Relaxed structures from a DFT study of interstitial O at the coincidence interface of tetragonal MoSi2(110) with Ti(0001)

They can include metastable forms and reference structures, such as a clean host or a free molecule. Learned potentials proposed many of the starting structures, and made any amorphous part.

A periodic cell (Mo24OSi48Ti36), relaxed in r2SCAN with the first 21 atoms held:
109
Lattice="9.0347 0 0 4.4959 7.8367 0 -0.3944 -0.2284 22.7739" pbc="T T T"
Ti 10.515 4.364 19.083
Ti 2.944 1.772 19.324
Ti 8.995 6.924 19.324
Ti 9.066 1.795 19.374
Ti 4.445 4.382 19.382
Ti 7.566 4.385 19.374
Ti 12.007 6.927 19.382
Ti 5.987 1.741 19.536
Ti 5.987 6.974 19.546
Si 1.507 1.673 21.552
Si 3.768 3.001 21.553
Si 8.192 3.019 21.574
Mo 10.505 4.358 21.635
Si 3.793 5.704 21.577
Si 8.194 5.726 21.552
Si 10.471 7.027 21.553
Mo 8.253 0.445 21.748
Mo 5.99 4.352 21.748
Mo 3.745 0.443 21.766
Si 5.981 1.738 21.974
Si 6.003 6.984 21.979
Si 9.795 3.935 1.079
Si 2.988 5.225 1.08
Si 3.049 0.027 1.234
Si 7.536 0.003 1.152
Si 0.754 1.322 1.153
Si 5.248 1.301 1.235
Mo 3.01 2.625 1.152
Mo 7.553 2.636 1.21
Si 5.261 3.932 1.152
Si 7.526 5.23 1.151
Mo 5.235 6.526 1.21
Mo 9.779 6.539 1.152
Mo 4.156 0.658 3.445
Mo 8.671 0.655 3.437
Si 1.898 1.976 3.414
Si 6.43 1.974 3.45
Si 4.129 3.267 3.413
Si 8.662 3.267 3.44
Mo 6.401 4.576 3.434
Mo 10.916 4.573 3.416
Si 4.135 5.879 3.428
Si 8.675 5.882 3.413
Si 6.379 7.179 3.437
Si 10.903 7.173 3.415
Si 3.046 0.006 5.679
Si 7.56 0.01 5.705
Si 0.751 1.302 5.704
Si 5.293 1.304 5.686
Mo 3.025 2.608 5.68
Mo 7.548 2.612 5.701
Si 5.298 3.918 5.691
Si 9.804 3.918 5.683
Si 2.997 5.211 5.669
Si 7.533 5.21 5.684
Mo 5.271 6.525 5.674
Mo 9.792 6.529 5.682
Mo 4.19 0.658 7.908
Si 4.161 3.249 7.931
Mo 6.423 4.559 7.946
Mo 10.912 4.554 7.922
Si 4.168 5.884 7.893
Si 6.375 7.159 7.883
Mo 8.679 0.646 7.974
Si 1.897 1.956 7.965
Si 6.445 1.953 8.024
Si 8.67 3.25 8.042
Si 8.675 5.865 7.959
Si 10.924 7.176 7.977
Si 3.028 -0.029 9.919
Si 3.072 5.186 9.971
Mo 3.037 2.603 10.129
Mo 5.286 6.5 10.118
Si 5.32 3.918 10.166
Mo 9.794 6.523 10.154
Si 5.239 1.259 10.29
Mo 7.561 2.597 10.267
Si 9.87 3.95 10.339
Si 7.525 5.285 10.316
Si 7.585 -0.091 10.369
Si 0.837 1.227 10.361
Ti 2.925 0.041 12.349
Ti 11.839 5.435 12.416
Ti 6.024 0.135 12.514
Ti 4.481 2.574 12.464
Ti 8.925 5.159 12.524
Ti 6.048 5.253 12.517
Ti -0.035 0.126 12.612
Ti 1.386 2.595 12.554
Ti 7.498 2.641 12.839
O 4.374 4.427 12.879
Ti 8.945 7.021 14.709
Ti 2.979 1.678 14.767
Ti 4.394 4.377 14.805
Ti 10.445 4.401 14.784
Ti 6.01 7.019 14.808
Ti 11.941 7.057 14.841
Ti 5.91 1.762 14.884
Ti 8.999 1.753 14.901
Ti 7.431 4.418 14.89
Ti 1.489 2.618 17.047
Ti 8.973 5.299 17.039
Ti 2.952 -0.024 17.097
Ti 5.965 0.06 17.145
Ti 2.992 5.281 17.066
Ti 0.037 0 17.167
Ti 7.47 2.597 17.184
Ti 4.515 2.651 17.159
Ti 5.948 5.312 17.168

A periodic cell (Mo24OSi48Ti36), relaxed in r2SCAN with the first 21 atoms held:
109
Lattice="9.0347 0 0 4.4959 7.8367 0 -0.3944 -0.2284 22.7739" pbc="T T T"
Ti 10.515 4.364 19.083
Ti 2.944 1.772 19.324
Ti 8.995 6.924 19.324
Ti 9.066 1.795 19.374
Ti 4.445 4.382 19.382
Ti 7.566 4.385 19.374
Ti 12.007 6.927 19.382
Ti 5.987 1.741 19.536
Ti 5.987 6.974 19.546
Si 1.507 1.673 21.552
Si 3.768 3.001 21.553
Si 8.192 3.019 21.574
Mo 10.505 4.358 21.635
Si 3.793 5.704 21.577
Si 8.194 5.726 21.552
Si 10.471 7.027 21.553
Mo 8.253 0.445 21.748
Mo 5.99 4.352 21.748
Mo 3.745 0.443 21.766
Si 5.981 1.738 21.974
Si 6.003 6.984 21.979
Si 9.784 3.945 1.083
Si 12.011 5.235 1.083
Si 3.037 0.038 1.239
Si 7.525 0.013 1.156
Si 5.236 1.311 1.239
Si 9.777 1.332 1.157
Mo 2.999 2.635 1.159
Mo 7.54 2.646 1.216
Si 5.25 3.942 1.157
Si 7.514 5.239 1.157
Mo 5.224 6.537 1.214
Mo 9.767 6.548 1.159
Mo 8.649 0.674 3.447
Si 1.878 1.996 3.423
Si 4.107 3.287 3.422
Si 8.639 3.286 3.448
Mo 6.379 4.595 3.447
Mo 10.894 4.592 3.427
Si 4.113 5.897 3.435
Si 8.652 5.9 3.425
Si 6.357 7.197 3.445
Si 10.88 7.192 3.425
Mo 4.134 0.678 3.456
Si 6.408 1.994 3.458
Si 3.018 0.034 5.688
Si 7.528 0.038 5.713
Si 0.721 1.33 5.709
Si 5.262 1.334 5.698
Mo 2.994 2.638 5.7
Mo 7.516 2.639 5.717
Si 5.266 3.946 5.707
Si 9.77 3.946 5.689
Si 2.965 5.237 5.681
Si 7.497 5.234 5.714
Mo 5.238 6.552 5.688
Mo 9.76 6.555 5.701
Mo 4.161 0.687 7.927
Mo 10.861 4.598 7.942
Si 4.13 5.915 7.904
Si 6.335 7.188 7.882
Mo 8.639 0.681 7.984
Si 1.859 1.992 7.972
Si 6.404 1.999 8.043
Si 4.125 3.289 7.975
Mo 6.38 4.596 7.984
Si 8.637 5.905 7.989
Si 10.882 7.214 7.99
Si 8.626 3.283 8.056
Si 2.94 0.041 9.903
Si 2.993 5.264 9.968
Mo 2.996 2.642 10.149
Mo 5.234 6.553 10.132
Mo 9.735 6.568 10.235
Si 7.569 -0.027 10.346
Si 5.215 1.349 10.287
Mo 7.508 2.643 10.291
Si 9.83 3.953 10.331
Si 7.444 5.28 10.321
Si 0.784 1.272 10.355
Si 5.19 4.006 10.364
Ti 3.002 0.007 12.314
Ti 3.088 5.187 12.407
Ti 6.184 0.265 12.502
Ti 1.473 2.58 12.521
Ti 4.567 2.615 12.538
Ti 8.858 4.966 12.526
O 9.182 6.879 12.472
Ti 0.042 0.035 12.573
Ti 6.037 5.191 12.591
Ti 7.519 2.622 12.877
Ti 9.064 6.977 14.635
Ti 10.557 4.31 14.746
Ti 3.026 1.673 14.758
Ti 4.494 4.351 14.787
Ti 6.07 6.983 14.799
Ti 12.062 6.989 14.801
Ti 5.943 1.711 14.901
Ti 9.065 1.709 14.851
Ti 7.465 4.405 14.923
Ti 1.508 2.583 17.046
Ti 3.039 5.244 17.038
Ti 9.03 5.297 17.022
Ti 3.023 -0.058 17.065
Ti 5.993 0.02 17.129
Ti 0.075 -0.01 17.157
Ti 7.505 2.572 17.172
Ti 4.535 2.651 17.151
Ti 5.962 5.293 17.167

A periodic cell (Mo24OSi48Ti36), relaxed in r2SCAN with the first 21 atoms held:
109
Lattice="9.0347 0 0 4.4959 7.8367 0 -0.3944 -0.2284 22.7739" pbc="T T T"
Ti 10.515 4.364 19.083
Ti 2.944 1.772 19.324
Ti 8.995 6.924 19.324
Ti 9.066 1.795 19.374
Ti 4.445 4.382 19.382
Ti 7.566 4.385 19.374
Ti 12.007 6.927 19.382
Ti 5.987 1.741 19.536
Ti 5.987 6.974 19.546
Si 1.507 1.673 21.552
Si 3.768 3.001 21.553
Si 8.192 3.019 21.574
Mo 10.505 4.358 21.635
Si 3.793 5.704 21.577
Si 8.194 5.726 21.552
Si 10.471 7.027 21.553
Mo 8.253 0.445 21.748
Mo 5.99 4.352 21.748
Mo 3.745 0.443 21.766
Si 5.981 1.738 21.974
Si 6.003 6.984 21.979
Si 9.789 3.943 1.083
Si 12.015 5.232 1.083
Si 3.042 0.035 1.239
Si 7.529 0.011 1.157
Si 5.24 1.309 1.239
Si 9.781 1.33 1.157
Mo 3.003 2.633 1.159
Mo 7.545 2.644 1.216
Si 5.254 3.94 1.157
Si 7.518 5.237 1.157
Mo 5.228 6.534 1.214
Mo 9.771 6.546 1.159
Mo 8.657 0.67 3.447
Si 1.886 1.992 3.423
Si 4.115 3.282 3.422
Si 8.647 3.282 3.449
Mo 6.387 4.59 3.447
Mo 10.902 4.588 3.428
Si 4.122 5.893 3.437
Si 8.66 5.896 3.423
Si 6.365 7.193 3.446
Si 10.888 7.187 3.422
Mo 4.142 0.672 3.456
Si 6.416 1.989 3.458
Si 3.026 0.026 5.692
Si 7.539 0.032 5.709
Si 0.734 1.323 5.712
Si 5.272 1.326 5.699
Mo 3.007 2.629 5.698
Mo 7.527 2.632 5.721
Si 5.278 3.937 5.709
Si 9.784 3.94 5.69
Si 2.978 5.231 5.679
Si 7.507 5.228 5.711
Mo 5.251 6.547 5.694
Mo 9.77 6.55 5.698
Mo 4.165 0.685 7.927
Mo 10.891 4.581 7.933
Si 4.153 5.911 7.909
Si 6.343 7.179 7.914
Mo 8.66 0.666 7.988
Si 1.874 1.985 7.972
Si 4.14 3.282 7.975
Mo 6.385 4.593 7.987
Si 8.649 5.888 7.972
Si 10.901 7.208 7.975
Si 6.414 1.988 8.052
Si 8.639 3.276 8.053
Si 3.017 0.02 9.928
Si 3.019 5.254 9.966
Mo 3.006 2.64 10.151
Mo 9.78 6.543 10.151
Mo 5.283 6.565 10.22
Si 7.539 -0.032 10.344
Si 0.773 1.325 10.31
Si 5.206 1.288 10.325
Mo 7.528 2.633 10.293
Si 5.222 3.968 10.343
Si 9.854 3.98 10.345
Si 7.528 5.26 10.31
Ti 3.004 0.014 12.342
Ti 2.906 5.189 12.398
Ti 5.977 0.033 12.514
Ti 1.416 2.611 12.544
Ti 4.501 2.582 12.513
Ti 8.964 5.179 12.544
O 5.832 6.884 12.505
Ti 8.871 0.249 12.568
Ti 6.128 4.984 12.567
Ti 7.513 2.624 12.885
Ti 10.533 4.374 14.739
Ti 5.958 6.957 14.732
Ti 2.996 1.686 14.765
Ti 4.481 4.288 14.795
Ti 8.948 7.01 14.765
Ti 11.944 7.003 14.796
Ti 5.931 1.708 14.859
Ti 9.056 1.721 14.913
Ti 7.496 4.413 14.913
Ti 1.512 2.631 17.043
Ti 3.017 5.254 17.025
Ti 9.028 5.253 17.042
Ti 0.06 -0.047 17.147
Ti 2.913 -0.04 17.075
Ti 6.004 0.044 17.148
Ti 4.525 2.6 17.148
Ti 5.981 5.326 17.147
Ti 7.448 2.587 17.174

A periodic cell (Mo24OSi48Ti36), relaxed in r2SCAN with the first 21 atoms held:
109
Lattice="9.0347 0 0 4.4959 7.8367 0 -0.3944 -0.2284 22.7739" pbc="T T T"
Ti 10.515 4.364 19.083
Ti 2.944 1.772 19.324
Ti 8.995 6.924 19.324
Ti 9.066 1.795 19.374
Ti 4.445 4.382 19.382
Ti 7.566 4.385 19.374
Ti 12.007 6.927 19.382
Ti 5.987 1.741 19.536
Ti 5.987 6.974 19.546
Si 1.507 1.673 21.552
Si 3.768 3.001 21.553
Si 8.192 3.019 21.574
Mo 10.505 4.358 21.635
Si 3.793 5.704 21.577
Si 8.194 5.726 21.552
Si 10.471 7.027 21.553
Mo 8.253 0.445 21.748
Mo 5.99 4.352 21.748
Mo 3.745 0.443 21.766
Si 5.981 1.738 21.974
Si 6.003 6.984 21.979
Si 9.779 3.938 1.078
Si 12.007 5.229 1.079
Si 3.033 0.031 1.235
Si 7.52 0.006 1.15
Si 5.232 1.304 1.234
Si 9.773 1.325 1.153
Mo 2.994 2.628 1.151
Mo 7.536 2.639 1.211
Si 5.244 3.935 1.15
Si 7.51 5.233 1.153
Mo 5.219 6.53 1.208
Mo 9.762 6.541 1.151
Mo 4.126 0.664 3.445
Mo 8.64 0.661 3.435
Si 1.87 1.983 3.413
Si 6.397 1.98 3.447
Si 4.099 3.273 3.414
Si 8.63 3.273 3.439
Mo 6.37 4.581 3.435
Mo 10.885 4.579 3.414
Si 4.105 5.885 3.424
Si 8.643 5.888 3.413
Si 6.349 7.184 3.438
Si 10.872 7.18 3.414
Si 3.004 0.015 5.679
Si 7.516 0.018 5.699
Si 0.71 1.309 5.697
Si 5.247 1.314 5.69
Mo 2.984 2.618 5.68
Mo 7.5 2.619 5.699
Si 5.252 3.927 5.699
Si 9.758 3.927 5.669
Si 2.956 5.22 5.662
Si 7.481 5.217 5.697
Mo 5.226 6.535 5.674
Mo 9.748 6.538 5.68
Mo 4.133 0.669 7.912
Mo 10.851 4.56 7.899
Si 4.119 5.893 7.899
Si 6.323 7.17 7.881
Mo 8.627 0.657 7.966
Si 1.846 1.964 7.955
Si 6.376 1.968 8.043
Si 4.109 3.267 7.964
Si 8.593 3.252 7.996
Mo 6.359 4.573 7.966
Si 8.615 5.877 7.956
Si 10.87 7.192 7.964
Si 2.961 -0.01 9.924
Si 2.956 5.22 9.948
Mo 2.967 2.625 10.139
Mo 5.225 6.534 10.131
Mo 9.746 6.52 10.139
Si 9.736 3.914 10.161
Si 0.76 1.242 10.315
Si 5.158 1.262 10.341
Mo 7.488 2.612 10.258
Si 7.447 5.295 10.316
Si 7.531 -0.065 10.37
Si 5.188 3.982 10.369
Ti 3.058 0.042 12.353
Ti 3.207 5.368 12.382
Ti 1.462 2.594 12.47
Ti 8.97 5.226 12.468
Ti 0.008 0.107 12.582
Ti 6.043 0.111 12.556
Ti 4.598 2.603 12.553
Ti 6.087 5.208 12.583
Ti 7.499 2.62 12.826
O 10.634 4.432 12.904
Ti 3.031 1.688 14.764
Ti 4.571 4.388 14.835
Ti 10.698 4.471 14.806
Ti 6.06 7.019 14.791
Ti 8.965 7.039 14.764
Ti 12.077 7.033 14.834
Ti 5.99 1.744 14.911
Ti 9.052 1.768 14.883
Ti 7.536 4.388 14.882
Ti 1.524 2.623 17.04
Ti 9.027 5.269 17.04
Ti 2.98 0.001 17.105
Ti 3.093 5.298 17.081
Ti 0.081 0 17.16
Ti 6.04 0.039 17.15
Ti 4.536 2.634 17.151
Ti 7.478 2.606 17.192
Ti 6.033 5.323 17.161

A periodic cell (Mo24OSi48Ti36), relaxed in r2SCAN with the first 21 atoms held:
109
Lattice="9.0347 0 0 4.4959 7.8367 0 -0.3944 -0.2284 22.7739" pbc="T T T"
Ti 10.515 4.364 19.083
Ti 2.944 1.772 19.324
Ti 8.995 6.924 19.324
Ti 9.066 1.795 19.374
Ti 4.445 4.382 19.382
Ti 7.566 4.385 19.374
Ti 12.007 6.927 19.382
Ti 5.987 1.741 19.536
Ti 5.987 6.974 19.546
Si 1.507 1.673 21.552
Si 3.768 3.001 21.553
Si 8.192 3.019 21.574
Mo 10.505 4.358 21.635
Si 3.793 5.704 21.577
Si 8.194 5.726 21.552
Si 10.471 7.027 21.553
Mo 8.253 0.445 21.748
Mo 5.99 4.352 21.748
Mo 3.745 0.443 21.766
Si 5.981 1.738 21.974
Si 6.003 6.984 21.979
Si 9.788 3.955 1.079
Si 12.015 5.245 1.078
Si 3.041 0.047 1.234
Si 7.529 0.022 1.153
Si 5.24 1.321 1.235
Si 9.783 1.341 1.151
Mo 3.004 2.644 1.15
Mo 7.546 2.655 1.208
Si 5.253 3.951 1.153
Si 7.519 5.249 1.152
Mo 5.227 6.545 1.209
Mo 9.771 6.558 1.151
Mo 4.142 0.695 3.443
Mo 8.657 0.693 3.435
Si 1.886 2.014 3.416
Si 6.415 2.012 3.447
Si 4.115 3.304 3.413
Si 8.649 3.305 3.433
Mo 6.387 4.612 3.435
Mo 10.903 4.611 3.412
Si 4.122 5.916 3.429
Si 8.66 5.919 3.417
Si 6.365 7.216 3.435
Si 10.888 7.21 3.415
Si 3.025 0.057 5.676
Si 7.541 0.064 5.699
Si 0.735 1.356 5.702
Si 5.27 1.358 5.683
Mo 3.007 2.661 5.68
Mo 7.529 2.667 5.695
Si 5.277 3.973 5.697
Si 9.785 3.973 5.671
Si 2.979 5.263 5.668
Si 7.508 5.264 5.702
Mo 5.251 6.581 5.672
Mo 9.772 6.582 5.682
Mo 4.167 0.723 7.909
Mo 10.888 4.621 7.91
Si 4.154 5.958 7.884
Si 6.35 7.228 7.895
Mo 8.66 0.721 7.966
Si 1.874 2.022 7.962
Si 6.426 2.042 7.983
Si 4.14 3.325 7.965
Si 8.652 3.329 8.013
Mo 6.389 4.639 7.962
Si 8.649 5.936 7.973
Si 10.905 7.252 7.971
Si 2.993 0.067 9.931
Si 3.013 5.321 9.913
Mo 3.019 2.65 10.146
Mo 5.233 6.591 10.136
Si 5.264 1.349 10.157
Mo 7.547 2.742 10.195
Mo 9.775 6.601 10.171
Si 9.886 4.008 10.349
Si 7.542 0.063 10.415
Si 0.779 1.301 10.372
Si 5.226 4.033 10.357
Si 7.468 5.379 10.367
Ti 3.037 5.18 12.327
Ti 7.406 7.682 12.37
Ti 4.425 2.665 12.518
Ti 8.921 5.116 12.523
Ti 0.047 -0.042 12.602
Ti 1.452 2.574 12.571
Ti 6.042 5.141 12.633
Ti 7.604 2.425 12.683
Ti 10.462 7.575 12.652
O 5.924 1.598 12.966
Ti 10.557 4.414 14.691
Ti 2.979 1.586 14.801
Ti 4.391 4.284 14.811
Ti 8.83 6.866 14.823
Ti 12.07 6.865 14.815
Ti 6.013 6.954 14.835
Ti 8.969 1.677 14.889
Ti 5.953 1.769 14.923
Ti 7.523 4.215 14.873
Ti 1.49 2.606 17.007
Ti 8.994 5.178 17.045
Ti 2.921 -0.051 17.143
Ti 6.011 -0.003 17.117
Ti 3.006 5.215 17.05
Ti 5.993 5.259 17.125
Ti 0.052 -0.067 17.172
Ti 7.446 2.549 17.215
Ti 4.521 2.576 17.178

A periodic cell (Mo24OSi48Ti36), relaxed in r2SCAN with the first 21 atoms held:
109
Lattice="9.0347 0 0 4.4959 7.8367 0 -0.3944 -0.2284 22.7739" pbc="T T T"
Ti 10.515 4.364 19.083
Ti 2.944 1.772 19.324
Ti 8.995 6.924 19.324
Ti 9.066 1.795 19.374
Ti 4.445 4.382 19.382
Ti 7.566 4.385 19.374
Ti 12.007 6.927 19.382
Ti 5.987 1.741 19.536
Ti 5.987 6.974 19.546
Si 1.507 1.673 21.552
Si 3.768 3.001 21.553
Si 8.192 3.019 21.574
Mo 10.505 4.358 21.635
Si 3.793 5.704 21.577
Si 8.194 5.726 21.552
Si 10.471 7.027 21.553
Mo 8.253 0.445 21.748
Mo 5.99 4.352 21.748
Mo 3.745 0.443 21.766
Si 5.981 1.738 21.974
Si 6.003 6.984 21.979
Si 9.79 3.944 1.078
Si 12.017 5.234 1.078
Si 3.043 0.037 1.232
Si 7.53 0.012 1.151
Si 5.243 1.31 1.234
Si 9.784 1.331 1.151
Mo 3.005 2.634 1.151
Mo 7.547 2.645 1.209
Si 5.255 3.941 1.151
Si 7.52 5.239 1.151
Mo 5.229 6.535 1.208
Mo 9.773 6.548 1.151
Mo 4.147 0.676 3.442
Mo 8.661 0.673 3.433
Si 1.89 1.995 3.41
Si 6.42 1.992 3.447
Si 4.119 3.285 3.412
Si 8.652 3.285 3.437
Mo 6.39 4.593 3.433
Mo 10.906 4.591 3.415
Si 4.123 5.895 3.424
Si 8.664 5.898 3.41
Si 6.369 7.196 3.433
Si 10.892 7.19 3.412
Si 3.036 0.033 5.669
Si 7.546 0.035 5.696
Si 0.74 1.331 5.688
Si 5.277 1.33 5.681
Mo 3.012 2.634 5.68
Mo 7.531 2.636 5.698
Si 5.283 3.944 5.696
Si 9.787 3.943 5.68
Si 2.981 5.234 5.668
Si 7.516 5.232 5.687
Mo 5.255 6.551 5.668
Mo 9.776 6.554 5.68
Si 6.376 7.2 7.84
Mo 4.168 0.688 7.91
Mo 10.889 4.581 7.915
Si 4.154 5.913 7.893
Mo 8.669 0.679 7.952
Si 1.88 1.992 7.964
Si 6.419 1.992 8.019
Si 4.135 3.282 7.953
Si 8.648 3.283 8.04
Mo 6.4 4.597 7.952
Si 8.656 5.891 7.964
Si 10.897 7.205 7.953
Si 2.993 0.008 9.92
Si 2.997 5.243 9.974
Mo 5.252 6.549 10.096
Si 7.521 0.042 10.223
Mo 3.005 2.644 10.152
Si 5.276 3.919 10.223
Mo 9.782 6.543 10.152
Si 5.189 1.279 10.324
Mo 7.529 2.635 10.267
Si 0.804 1.264 10.353
Si 9.836 3.971 10.359
Si 7.49 5.321 10.354
O 4.419 6.066 11.953
Ti 3.045 0.036 12.364
Ti -0.075 0.032 12.538
Ti 6.025 0.074 12.509
Ti 4.559 2.604 12.509
Ti 2.805 5.131 12.517
Ti 5.983 5.17 12.539
Ti 1.388 2.58 12.555
Ti 8.922 5.172 12.555
Ti 7.499 2.618 12.862
Ti 3.006 1.719 14.756
Ti 10.45 4.326 14.805
Ti 6.028 6.998 14.832
Ti 8.98 7.003 14.757
Ti 5.904 1.693 14.877
Ti 9.026 1.689 14.897
Ti 4.492 4.275 14.86
Ti 7.455 4.404 14.897
Ti 11.938 7.019 14.86
Ti 3.01 5.25 17.044
Ti 2.95 -0.017 17.101
Ti 1.503 2.586 17.053
Ti 8.984 5.269 17.053
Ti 0.042 -0.035 17.165
Ti 6.002 0.038 17.165
Ti 4.517 2.602 17.165
Ti 7.458 2.594 17.173
Ti 5.983 5.305 17.165

A slab (Mo24OSi48Ti36, net moment 8.3 μB), relaxed in r2SCAN with the first 21 atoms held:
109
Lattice="9.0347 0 0 4.4959 7.8367 0 0 0 33.43" pbc="T T F"
Ti 10.516 4.363 13.016
Ti 2.945 1.771 13.257
Ti 9.066 1.794 13.306
Ti 4.446 4.381 13.315
Ti 7.566 4.384 13.306
Ti 8.995 6.923 13.257
Ti 12.007 6.926 13.315
Ti 5.987 1.74 13.469
Ti 5.987 6.973 13.479
Si 1.507 1.672 15.484
Si 3.769 3 15.485
Si 8.193 3.018 15.507
Si 3.794 5.703 15.51
Si 8.194 5.725 15.484
Si 10.472 7.026 15.485
Mo 10.506 4.357 15.568
Mo 3.746 0.442 15.699
Mo 8.253 0.444 15.681
Mo 5.991 4.351 15.681
Si 5.982 1.737 15.907
Si 6.004 6.983 15.912
O 10.511 6.125 5.502
Ti 9.059 5.273 6.44
Ti 11.969 5.277 6.432
Ti 4.473 2.616 6.531
Ti 7.538 2.616 6.529
Ti 10.51 7.787 6.496
Ti 2.979 0.031 6.592
Ti 9.047 0.031 6.597
Ti 5.999 5.264 6.583
Ti 1.489 2.577 6.677
Ti 6.005 1.782 8.69
Ti 4.463 4.343 8.671
Ti 7.521 4.334 8.676
Ti 10.518 4.432 8.669
Ti 8.987 6.955 8.691
Ti 12.027 6.95 8.697
Ti 3.066 1.727 8.753
Ti 8.936 1.73 8.754
Ti 5.986 7.008 8.757
Ti 10.518 2.602 10.968
Ti 3.03 5.248 10.989
Ti 8.981 5.24 10.974
Ti 6.023 0.047 11.054
Ti 4.555 2.618 11.094
Ti 7.468 2.606 11.113
Ti 6.002 5.289 11.09
Ti 4.537 7.814 11.113
Ti 7.442 7.803 11.091
Si 9.394 3.714 17.79
Si 11.621 5.004 17.791
Si 4.844 1.078 17.946
Si 9.386 1.1 17.863
Mo 2.607 2.403 17.864
Mo 7.149 2.413 17.922
Si 4.858 3.71 17.862
Si 7.123 5.008 17.863
Mo 4.833 6.305 17.922
Mo 9.375 6.316 17.864
Si 7.14 7.641 17.948
Si 11.629 7.617 17.862
Si 1.488 1.76 20.129
Si 3.719 3.053 20.129
Mo 10.507 4.359 20.135
Si 8.261 5.666 20.129
Si 10.492 6.958 20.129
Mo 3.742 0.441 20.165
Mo 8.259 0.44 20.151
Si 6.013 1.756 20.161
Si 8.254 3.054 20.151
Mo 5.99 4.359 20.151
Si 3.725 5.664 20.151
Si 5.967 6.962 20.161
Si 4.864 1.091 22.416
Si 9.379 1.09 22.405
Mo 2.607 2.4 22.405
Mo 7.127 2.401 22.41
Si 4.869 3.711 22.405
Si 9.391 3.713 22.402
Si 7.11 5.007 22.405
Si 11.623 5.005 22.402
Mo 4.852 6.317 22.41
Mo 9.372 6.319 22.405
Si 7.115 7.627 22.416
Si 11.635 7.628 22.405
Mo 3.741 0.441 24.655
Mo 8.259 0.441 24.653
Si 1.495 1.757 24.689
Si 6.014 1.757 24.692
Si 3.718 3.044 24.689
Si 8.236 3.044 24.691
Mo 5.989 4.359 24.653
Mo 10.507 4.359 24.653
Si 3.742 5.674 24.691
Si 8.261 5.674 24.689
Si 5.965 6.961 24.692
Si 10.483 6.961 24.689
Mo 2.606 2.4 26.846
Mo 7.125 2.4 26.847
Mo 4.854 6.318 26.847
Mo 9.372 6.318 26.846
Si 4.841 1.078 26.925
Si 9.359 1.077 26.923
Si 4.89 3.722 26.923
Si 9.407 3.722 26.924
Si 7.089 4.996 26.923
Si 11.606 4.996 26.924
Si 7.138 7.64 26.925
Si 11.655 7.641 26.923

A slab (Mo24OSi48Ti36, net moment 9.4 μB), relaxed in r2SCAN with the first 21 atoms held:
109
Lattice="9.0347 0 0 4.4959 7.8367 0 0 0 33.43" pbc="T T F"
Ti 10.516 4.363 13.016
Ti 2.945 1.771 13.257
Ti 9.066 1.794 13.306
Ti 4.446 4.381 13.315
Ti 7.566 4.384 13.306
Ti 8.995 6.923 13.257
Ti 12.007 6.926 13.315
Ti 5.987 1.74 13.469
Ti 5.987 6.973 13.479
Si 1.507 1.672 15.484
Si 3.769 3 15.485
Si 8.193 3.018 15.507
Si 3.794 5.703 15.51
Si 8.194 5.725 15.484
Si 10.472 7.026 15.485
Mo 10.506 4.357 15.568
Mo 3.746 0.442 15.699
Mo 8.253 0.444 15.681
Mo 5.991 4.351 15.681
Si 5.982 1.737 15.907
Si 6.004 6.983 15.912
O 7.498 4.363 5.709
Ti 7.526 2.585 6.426
Ti 9.052 5.263 6.374
Ti 9.001 0.008 6.52
Ti 5.977 5.287 6.493
Ti 12.016 5.262 6.518
Ti 6.006 0.031 6.607
Ti 2.971 0.053 6.58
Ti 4.46 2.607 6.561
Ti 1.516 2.592 6.692
Ti 8.899 1.717 8.709
Ti 6.023 1.83 8.72
Ti 4.471 4.35 8.678
Ti 10.461 4.458 8.663
Ti 8.946 6.91 8.668
Ti 5.951 7.012 8.723
Ti 12.041 6.974 8.709
Ti 3.084 1.724 8.759
Ti 7.516 4.323 8.84
Ti 10.489 2.606 10.942
Ti 3.026 5.243 10.999
Ti 8.99 5.262 10.979
Ti 5.995 0.055 11.061
Ti 4.57 2.642 11.098
Ti 7.486 2.581 11.099
Ti 5.979 5.299 11.068
Ti 4.542 7.829 11.104
Ti 7.441 7.786 11.082
Si 9.394 3.713 17.791
Si 11.621 5.003 17.791
Si 4.844 1.078 17.946
Si 9.387 1.099 17.863
Mo 2.608 2.402 17.864
Mo 7.15 2.413 17.922
Si 4.858 3.709 17.863
Si 7.123 5.008 17.863
Mo 4.833 6.304 17.922
Mo 9.376 6.316 17.864
Si 7.14 7.64 17.948
Si 11.629 7.617 17.862
Si 1.489 1.76 20.13
Si 3.72 3.052 20.129
Mo 10.508 4.358 20.135
Si 8.262 5.665 20.13
Si 10.493 6.957 20.129
Mo 3.743 0.44 20.165
Mo 8.26 0.44 20.151
Si 6.014 1.755 20.161
Si 8.255 3.054 20.151
Mo 5.99 4.359 20.151
Si 3.726 5.663 20.152
Si 5.968 6.962 20.161
Si 4.865 1.09 22.416
Si 9.38 1.09 22.405
Mo 2.608 2.399 22.405
Mo 7.128 2.401 22.41
Si 4.87 3.71 22.405
Si 9.392 3.712 22.402
Si 7.112 5.007 22.405
Si 11.624 5.005 22.402
Mo 4.853 6.316 22.41
Mo 9.373 6.318 22.405
Si 7.117 7.627 22.416
Si 11.636 7.627 22.405
Mo 3.743 0.44 24.655
Mo 8.26 0.44 24.653
Si 1.497 1.756 24.689
Si 6.016 1.756 24.692
Si 3.719 3.043 24.689
Si 8.238 3.044 24.691
Mo 5.991 4.358 24.653
Mo 10.508 4.358 24.653
Si 3.744 5.673 24.691
Si 8.263 5.674 24.689
Si 5.966 6.96 24.692
Si 10.485 6.961 24.689
Mo 2.608 2.399 26.846
Mo 7.126 2.4 26.847
Mo 4.856 6.317 26.847
Mo 9.374 6.317 26.846
Si 4.843 1.077 26.925
Si 9.36 1.077 26.923
Si 4.891 3.721 26.923
Si 9.409 3.722 26.924
Si 7.09 4.995 26.923
Si 11.608 4.995 26.924
Si 7.139 7.64 26.925
Si 11.656 7.64 26.923
